Relaxed structures: amorphous Hf49Ta23Mg17Al11 oxide

A learned potential made each cell by melting and quenching, and DFT then relaxed it at 0 K.

A cell of the glass, with its volume free (Al4Hf17Mg6O66Ta8), relaxed in r2SCAN+rVV10:
101
Lattice="10.7165 0 0 0 10.7165 0 0 0 10.7165" pbc="T T T"
Al 7.31 2.491 0.197
O 9.613 6.191 0.248
Ta 2.015 8.418 0.535
O 2.93 10.061 0.549
O 5.456 6.779 0.649
Ta 9.983 4.373 0.732
O 6.134 3.701 0.775
Ta 2.732 1.251 0.866
O 6.495 9.528 0.865
Mg 2.304 4.691 0.954
O 4.564 1.323 1.406
O 8.924 8.709 1.417
O 7.65 1.344 1.487
O 2.181 2.838 1.813
O 0.761 5.549 2.017
O 3.099 7.688 2.036
O 10.207 2.859 2.087
Al 4.669 6.723 2.201
Hf 9.673 6.995 2.198
O 8.94 4.971 2.284
O 0.738 8.365 2.272
O 1.51 0.466 2.359
O 3.364 5.351 2.504
Hf 7.276 8.888 2.578
Al 8.814 1.933 2.702
Hf 5.886 1.353 2.902
O 5.654 5.472 3.028
O 7.837 7.012 3.121
O 5.345 8.13 3.158
Hf 0.961 2.152 3.374
Hf 1.826 6.651 3.36
O 9.922 0.859 3.536
O 7.52 2.841 3.482
Hf 7.498 4.984 3.665
Hf 0.3 9.86 3.735
O 6.936 10.581 3.801
O 4.242 0.201 3.944
O 9.038 9.171 4.027
O 4.873 2.486 4.134
O 10.637 6.818 4.116
Hf 4.28 4.404 4.155
O 2.513 3.037 4.429
Hf 4.281 9.095 4.53
O 2.34 8.457 4.676
O 1.45 0.58 4.913
O 2.713 5.644 4.933
O 6.147 4.433 5.111
O 0.062 3.098 5.332
O 8.677 5.374 5.253
Hf 3.521 1.485 5.535
Hf 7.93 9.932 5.584
O 0.132 8.972 5.668
O 5.85 9.177 5.776
Hf 9.941 7.074 6.006
Hf 1.862 4.169 6.094
O 9.152 0.625 6.349
O 4.047 3.845 6.271
Mg 0.319 1.282 6.42
O 0.332 5.402 6.416
O 3.477 10.134 6.405
O 8.214 8.114 6.504
Hf 9.457 4.145 6.625
Ta 1.764 8.968 6.727
O 4.941 1.379 7.004
O 2.087 2.207 7.014
Ta 5.85 4.183 6.982
O 7.624 3.256 7.155
O 6.053 5.988 7.189
O 3.122 7.721 7.281
O 7.06 10.696 7.413
Ta 5.239 10.081 7.517
O 9.019 5.983 7.735
O 0.658 7.63 7.73
O 1.043 10.417 7.811
O 10.241 2.599 7.973
Hf 8.356 1.435 8.124
O 2.11 4.611 8.096
Ta 7.447 7.175 8.186
O 5.933 8.439 8.449
O 5.341 3.843 8.814
Hf 2.569 6.491 8.819
Hf 1.525 2.792 8.961
Mg 4.917 1.854 9.063
O 4.658 10.563 9.204
O 8.509 8.224 9.292
O 9.283 0.245 9.434
Al 0.279 10.586 9.428
O 6.849 1.672 9.469
O 7.012 5.859 9.539
Mg 10.284 7.376 9.507
O 3.238 2.325 9.96
O 3.406 8.001 9.96
O 1.092 1.188 10.228
O 3.626 5.28 10.194
O 1.323 6.759 10.32
O 0.454 9.111 10.305
O 0.851 4.026 10.425
Ta 5.537 5.106 10.406
Mg 5.088 8.936 10.369
O 8.751 3.383 10.468
Mg 8.225 9.689 10.576

A cell of the glass, with its volume free (Al4Hf17Mg6O66Ta8), relaxed in r2SCAN+rVV10:
101
Lattice="10.8063 0 0 0 10.8063 0 0 0 10.8063" pbc="T T T"
O 2.99 2.951 0.032
Hf 6.886 1.195 0.064
O 8.686 2.018 0.138
Hf 0.536 9.18 0.051
Mg 3.121 0.902 0.187
Hf 8.695 6.098 0.233
Ta 6.026 9.089 0.207
O 7.653 10.089 0.3
Hf 2.896 6.993 0.472
O 7.16 7.266 0.585
Hf 10.526 1.328 0.839
O 5.511 2.441 0.962
O 1.859 5.331 1.194
O 0.092 3.484 1.262
O 5.017 4.839 1.419
O 1.615 1.048 1.508
O 1.987 8.491 1.595
O 7.667 4.724 1.689
O 10.641 10.108 1.707
Mg 5.672 6.716 1.796
O 9.789 6.153 1.936
O 5.609 8.912 2.082
O 3.743 6.74 2.447
O 7.177 1.595 2.525
Mg 3.387 4.762 2.541
Hf 6.191 3.491 2.608
Ta 0.403 4.862 2.556
O 9.958 1.429 2.857
O 8.14 9.65 3.149
Hf 0.844 0.125 3.28
O 1.83 3.898 3.438
Hf 8.372 5.662 3.463
O 6.653 6.937 3.475
Hf 2.546 8.009 3.533
Ta 8.331 0.632 3.645
O 4.357 3.398 3.671
O 1.162 6.444 3.68
O 2.482 1.12 3.985
Hf 6.369 8.91 3.962
O 10.072 4.593 4.065
O 6.961 4.436 4.234
O 1.298 9.342 4.388
O 4.241 8.982 4.465
Ta 2.771 2.75 4.745
O 10.317 0.239 4.985
O 6.949 10.705 4.991
O 8.478 1.91 5.189
O 8.493 6.681 5.17
Mg 6.466 6.07 5.36
O 2.822 7.147 5.446
Al 10.175 1.92 5.693
O 0.97 2.612 5.725
Hf 0.972 5.946 5.704
O 2.704 4.611 5.948
O 6.066 7.966 5.864
O 3.835 2.087 6.198
O 0.139 7.687 6.245
Ta 4.201 8.137 6.289
Hf 0.016 9.634 6.486
Hf 7.647 0.672 6.764
Al 8.794 6.251 6.799
O 6.607 2.524 6.937
O 7.236 5.375 7.038
O 10.301 5.364 6.994
O 8.838 9.813 7.064
O 1.383 0.086 7.275
O 5.728 0.156 7.338
O 9.839 1.588 7.395
O 4.56 6.529 7.448
O 3.54 9.204 7.629
Ta 4.848 1.719 7.72
O 1.789 6.381 7.679
Mg 1.088 2.022 7.785
Ta 3.147 5.052 7.783
O 4.694 3.857 8.123
Ta 6.964 3.932 8.222
O 8.795 7.197 8.276
O 1.861 3.741 8.365
O 0.003 8.964 8.524
Al 2.553 10.37 8.46
Hf 0.03 6.903 8.631
O 3.386 1.128 8.776
O 8.593 3.417 8.777
O 7.885 0.635 8.893
Mg 5.828 6.914 9.017
Hf 8.682 9.345 9.141
Al 9.36 1.768 9.162
O 6.704 8.674 9.165
O 5.957 2.378 9.402
O 0.271 2.276 9.746
O 6.427 5.106 9.708
O 3.284 5.368 9.83
O 10.446 5.36 9.982
O 1.411 7.434 10.085
O 2.153 10.136 10.122
O 10.087 10.766 10.086
Hf 1.275 4.004 10.346
Hf 4.744 3.836 10.472
O 9.633 7.933 10.52
O 4.689 7.611 10.594
O 5.091 10.736 10.792

A cell of the glass, with its volume free (Al4Hf17Mg6O66Ta8), relaxed in r2SCAN+rVV10:
101
Lattice="10.8551 0 0 0 10.8551 0 0 0 10.8551" pbc="T T T"
O 6.012 0.373 0.223
O 1.313 4.538 0.306
Ta 0.663 0.685 0.417
O 6.575 5.399 0.361
O 8.56 10.01 0.662
Ta 8.241 4.444 0.781
Hf 8.641 7.97 0.909
Mg 5.575 3.467 1.027
O 6.657 8.035 0.992
O 4.004 5.028 1.056
Ta 5.149 6.511 1.115
O 0.049 7.15 1.098
Hf 2.696 3.178 1.163
Hf 5.324 9.768 1.462
O 1.94 1.377 1.735
O 9.701 3.753 1.834
Hf 0.187 5.209 1.869
O 4.211 8.083 1.966
O 10.826 10.722 2.041
O 7.857 1.359 2.07
O 8.587 6.11 2.055
O 7.051 3.934 2.515
O 4.322 3.086 2.652
Hf 8.907 10.627 2.746
O 4.3 0.001 2.789
O 1.709 4.244 2.823
O 9.298 8.584 2.762
O 5.756 6.153 2.935
O 6.794 9.831 2.873
O 1.942 8.828 3.182
Mg 1.565 0.049 3.299
Al 3.487 8.067 3.626
Hf 0.167 8.213 3.723
Hf 7.826 2.55 3.752
Mg 4.564 4.809 3.826
Hf 7.515 5.766 3.828
O 0.32 6.16 3.76
O 9.604 1.483 3.943
Hf 4.267 1.562 3.958
O 3.179 6.339 3.98
O 2.273 1.531 4.287
O 6.211 1.844 4.64
O 0.074 10.172 4.645
O 8.612 4.243 4.671
Ta 1.827 5.097 4.696
Hf 6.64 9.143 4.726
O 7.577 7.43 4.843
O 4.655 8.786 4.768
O 8.345 10.319 4.807
O 3.248 3.867 5.11
O 6.023 4.961 5.252
O 0.605 3.755 5.566
O 2.401 9.626 5.644
Ta 9.674 0.567 5.681
O 0.188 8.005 5.713
O 3.95 1.182 6.059
Hf 2.155 2.328 6.159
O 8.452 1.932 6.279
O 1.892 6.122 6.357
O 6.127 10.293 6.356
O 0.63 0.921 6.514
Hf 9.518 3.896 6.55
Ta 0.869 9.674 6.717
Hf 4.042 10.108 6.721
O 9.785 5.835 6.982
Al 0.376 6.756 7.007
Ta 6.068 4.754 7.12
O 9.709 10.092 7.143
Hf 6.475 1.212 7.299
O 5.594 2.991 7.432
O 4.185 8.259 7.613
O 7.855 4.255 7.666
O 7.001 6.507 7.82
O 2.387 3.336 7.878
O 4.643 5.682 7.97
O 0.581 8.235 8.03
Mg 2.892 6.538 8.123
O 2.336 10.207 8.06
O 10.349 3.173 8.185
O 4.909 0.504 8.419
Mg 8.681 5.94 8.616
Ta 5.648 7.598 8.596
Mg 8.593 9.577 8.701
O 7.753 0.686 8.779
O 0.937 5.843 8.765
O 6.778 8.967 8.919
Hf 1.026 3.746 9.179
Al 2.532 9.52 9.701
O 2.437 7.785 9.776
O 9.316 7.919 9.756
Hf 0.512 7.416 10.002
Al 4.584 0.873 10.116
O 4.838 7.262 10.219
O 1.6 2.117 10.297
O 9.34 5.252 10.354
O 0.901 9.853 10.377
O 3.706 10.296 10.716
Hf 7.924 1.03 10.781
O 9.913 1.442 10.766
O 4.233 2.443 10.843
O 7.328 2.966 10.824

A cell of the glass, with its volume free (Al4Hf17Mg6O66Ta8), relaxed in r2SCAN+rVV10:
101
Lattice="10.5862 0 0 0 10.5862 0 0 0 10.5862" pbc="T T T"
Al 2.738 2.352 0.196
O 3.267 8.11 0.225
Hf 6.619 9.666 0.156
O 4.917 5.669 0.414
O 8.464 7.297 0.394
O 2.065 5.694 0.472
O 6.559 2.369 0.553
Hf 8.478 1.861 0.893
Ta 1.473 7.749 0.932
Hf 3.623 10.068 1.02
O 4.128 3.455 1.136
O 8.465 10.4 1.05
Hf 6.721 6.52 1.297
O 1.366 2.938 1.39
Hf 0.26 4.612 1.663
O 5.72 0.13 1.752
O 3.344 1.315 1.771
O 9.103 3.569 1.794
Hf 3.566 5.28 1.915
O 0.174 6.683 1.921
O 1.669 9.374 1.881
O 6.942 8.522 2.1
Hf 5.378 2.17 2.403
Al 8.482 9.342 2.455
O 2.579 7.011 2.587
O 0.337 0.995 2.844
O 6.243 4.06 2.755
O 7.867 5.947 2.881
O 4.944 6.427 2.91
O 4.154 9.247 2.866
O 7.434 2.015 3.033
Hf 2.036 2.201 3.189
O 2.151 4.46 3.212
O 9.932 8.752 3.175
Al 5.917 9.724 3.316
Ta 8.079 3.99 3.458
O 10.028 4.871 3.659
Ta 0.802 10.031 3.807
O 7.726 10.141 3.847
O 3.965 2.692 3.938
Ta 3.768 7.679 3.939
Hf 10.565 6.894 3.999
O 5.586 0.751 4.295
O 2.378 0.383 4.372
O 5.846 8.219 4.397
O 1.591 8.249 4.534
O 9.063 2.441 4.636
Mg 7.208 6.676 4.582
Ta 7.606 1.175 4.932
O 1.34 2.791 5.044
O 7.715 4.748 5.276
O 3.427 6.344 5.322
O 9.059 7.038 5.283
Al 4.764 2.084 5.45
Hf 2.52 4.512 5.41
O 10.437 10.472 5.377
O 0.863 5.919 5.622
O 6.483 2.55 5.711
O 3.845 8.855 5.673
Hf -0.001 1.812 6.167
O 4.326 3.786 6.197
O 6.137 6.563 6.31
Mg 2.822 10.48 6.277
Hf 9.509 5.318 6.429
Ta 5.56 8.36 6.403
O 6.825 9.765 6.378
Mg 2.101 7.404 6.598
O 8.548 1.08 6.704
O 4.192 1.174 6.869
Hf 6.166 4.491 6.893
O 9.834 3.419 7.074
O 1.928 4.218 7.251
O 1.478 1.136 7.461
O 1.948 9.152 7.535
Hf 8.334 9.753 7.769
Mg 2.875 2.581 7.946
O 7.969 5.197 7.852
O 10.309 6.158 8.087
O 4.843 8.356 8.106
Mg 8.395 2.604 8.184
O 6.469 2.984 8.329
O 2.581 6.583 8.449
O 8.276 7.906 8.423
O 5.121 5.233 8.513
Mg 5.353 1.068 8.584
O 9.99 10.463 8.569
Ta 1.18 10.17 8.874
O 7.167 0.059 9.039
Hf 1.317 5.099 9.004
Hf 4.333 6.941 9.398
O 4.171 2.386 9.487
Ta 8.723 6.22 9.452
O 1.881 3.318 9.572
O 9.211 2.255 9.833
Hf 5.557 3.827 10.044
O 0.72 8.574 9.996
O 4.833 10.321 10.047
O 2.203 0.521 10.213
O 10.192 5.171 10.338
O 7.32 5.143 10.391
O 5.948 7.841 10.425

A cell of the glass, with its volume free (Al4Hf17Mg6O66Ta8), relaxed in r2SCAN+rVV10:
101
Lattice="10.7071 0 0 0 10.7071 0 0 0 10.7071" pbc="T T T"
Hf 4.528 3.043 0.004
O 5.912 4.657 0.011
O 2.575 10.308 0.012
O 7.452 0.646 0.293
Al 7.724 7.788 0.325
O 0.419 6.428 0.464
O 9.151 8.833 0.619
O 6.107 7.084 0.729
Mg 1.976 5.152 0.769
O 5.172 1.401 1.08
O 7.876 3.455 1.193
Mg 0.242 2.341 1.288
O 3.63 6.423 1.25
O 5.2 9.612 1.433
O 1.219 8.707 1.547
O 8.406 6.602 1.636
Hf 6.881 5.341 1.724
Hf 10.276 7.665 1.912
Mg 1.669 10.59 1.922
O 2.09 1.831 1.998
O 4.34 3.727 1.975
O 10.351 0.45 2.11
Mg 4.728 7.876 2.24
Hf 6.025 0.358 2.666
O 2.026 4.519 2.68
O 7.605 9.789 2.674
O 10.088 3.391 2.837
Al 8.378 3.102 2.919
O 5.676 6.203 3.094
O 7.718 1.517 3.216
Ta 3.215 2.815 3.185
Mg 3.707 5.628 3.182
O 10.654 6.341 3.433
Ta 9.106 10.641 3.458
O 7.442 4.438 3.586
O 3.3 7.571 3.584
O 9.876 8.815 3.612
O 4.406 1.328 3.708
Hf 0.561 4.489 4.102
O 5.592 9.847 4.323
O 2.082 10.695 4.307
O 3.992 3.937 4.612
O 10.037 1.227 4.711
O 1.627 2.763 4.653
O 7.619 7.501 4.76
Hf 6.556 5.778 4.929
Hf 9.72 7.259 5.021
O 2.001 5.508 5.229
Al 6.905 9.117 5.261
O 8.264 10.213 5.333
Hf 4.102 0.158 5.39
Hf 2.601 7.48 5.367
Ta 1.11 1.046 5.477
O 9.756 5.111 5.496
O 4.806 6.213 5.566
O 0.724 8.12 5.733
O 3.712 9.045 6.056
O 7.787 2.872 6.29
O 5.57 1.015 6.5
Hf 3.568 4.785 6.472
Mg 9.026 0.909 6.599
O 2.709 1.009 6.673
O 7.489 5.646 6.828
O 0.139 10.69 6.754
O 6.257 8.64 6.855
O 9.355 7.372 6.982
O 10.271 2.867 7.075
Ta 8.915 4.286 7.101
O 5.175 3.719 7.292
O 3.163 6.685 7.261
Ta 6.378 2.317 7.53
Hf 0.1 8.835 7.632
O 2.178 3.925 7.669
Hf 4.286 8.302 7.887
Hf 7.577 7.64 8.024
O 2.204 9.168 8.173
O 8.854 9.326 8.185
O 7.993 1.115 8.404
O 10.132 4.849 8.594
Ta 0.82 3.306 8.723
O 7.837 3.674 8.741
O 5.661 6.896 8.716
O 4.56 10.211 8.724
O 0.883 1.486 8.776
Hf 2.546 0.403 8.855
O 0.613 7.319 8.877
O 3.374 2.059 9.532
O 5.967 2.068 9.491
O 0.217 9.81 9.592
Al 10.184 6.266 9.655
O 8.48 6.773 9.69
O 3.569 7.785 9.81
O 7.023 9.063 9.879
Hf 8.991 10.336 9.898
O 3.462 4.762 10.04
Ta 7.9 2.439 10.23
Ta 4.651 6.225 10.31
Hf 1.693 8.487 10.282
O 9.626 1.801 10.412
Hf 5.594 10.539 10.405
O 0.925 3.696 10.588

A cell of the glass, with its volume free (Al4Hf17Mg6O66Ta8), relaxed in r2SCAN+rVV10:
101
Lattice="10.6689 0 0 0 10.6689 0 0 0 10.6689" pbc="T T T"
O 9.431 7.154 0.007
Hf 7.381 7.536 0.019
Hf 10.008 5.235 0.113
O 5.8 8.827 0.149
Hf 4.824 4.619 0.433
O 2.487 8.696 0.38
O 0.857 1.254 0.553
Hf 7.426 2.457 0.899
O 8.11 9.909 0.997
O 8.404 4.439 1.123
O 5.89 6.162 1.083
Al 6.243 10.307 1.226
Hf 1.799 2.766 1.355
O 4.362 10.297 1.428
Hf 9.927 0.5 1.637
O 3.164 5.111 1.637
O 1.01 6.969 1.572
O 0.22 9.341 1.631
O 7.9 7.314 2.123
O 5.902 3.683 2.194
O 6.401 1.211 2.323
O 0.632 4.249 2.305
O 8.783 2.098 2.477
Hf 7.127 5.465 2.588
O 3.259 2.406 2.664
Ta 1.845 5.71 2.808
O 6.076 9.186 2.849
Ta 1.235 8.487 2.997
O 0.505 1.548 3.126
O 3.055 7.621 3.103
O 9.002 10.243 3.314
Ta 4.932 2.318 3.364
O 2.362 10.131 3.389
Ta 7.896 8.751 3.516
Ta 4.231 9.577 3.527
Mg 9.923 3.451 3.648
Mg 7.774 0.973 3.855
O 0.53 6.848 3.908
O 8.396 4.735 3.973
O 4.729 0.574 4.201
O 6.166 6.178 4.235
O 2.821 5.197 4.385
O 0.318 9.235 4.501
O 8.689 7.458 4.596
Mg 4.265 6.63 4.685
Hf 1.055 0.557 4.79
O 4.851 3.357 4.847
O 7.306 9.625 5.149
O 4.122 8.713 5.185
O 7.438 1.884 5.443
O 0.391 3.885 5.399
Al 10.326 7.666 5.515
O 2.314 1.936 5.596
Hf 7.694 5.721 5.656
Hf 2.277 3.963 5.914
O 10.165 0.885 6.013
O 1.292 7.534 6.177
Mg 5.971 2.962 6.426
O 8.539 3.923 6.445
O 9.496 6.295 6.476
O 3.868 6.502 6.608
O 2.009 10.217 6.567
O 9.545 8.858 6.747
O 6.784 7.435 6.809
Ta 8.661 1.952 6.935
O 6.245 4.891 7.027
Hf 2.785 8.269 6.984
Ta 7.529 9.173 7.099
O 4.707 1.815 7.24
Hf 10.231 4.681 7.289
O 1.494 5.183 7.418
Hf 2.913 1.223 7.556
O 6.151 10.214 7.592
Hf 0.111 10.053 7.831
O 2.61 3.179 7.861
Hf 5.317 6.506 7.99
O 8.706 0.266 8.053
O 7.195 2.402 8.064
O 10.062 2.714 8.091
O 1.101 0.997 8.613
O 1.392 8.63 8.578
Mg 5.76 1.121 8.699
O 4.188 8.167 8.711
Mg 7.299 4.319 8.752
O 9.188 4.889 9.067
O 7.791 8.81 9.111
O 3.826 0.254 9.241
Hf 2.271 4.604 9.251
O 4.115 5.416 9.363
O 6.797 6.203 9.356
Al 0.049 1.975 9.652
O 10.123 9.8 9.803
O 1.047 6.12 9.885
Al 8.336 10.427 9.858
O 6.267 3.501 10.271
O 0.649 3.588 10.3
Ta 4.004 9.384 10.293
O 6.672 0.745 10.418
Hf 0.607 8.155 10.427
O 9.114 1.527 10.536
O 3.199 3.253 10.637
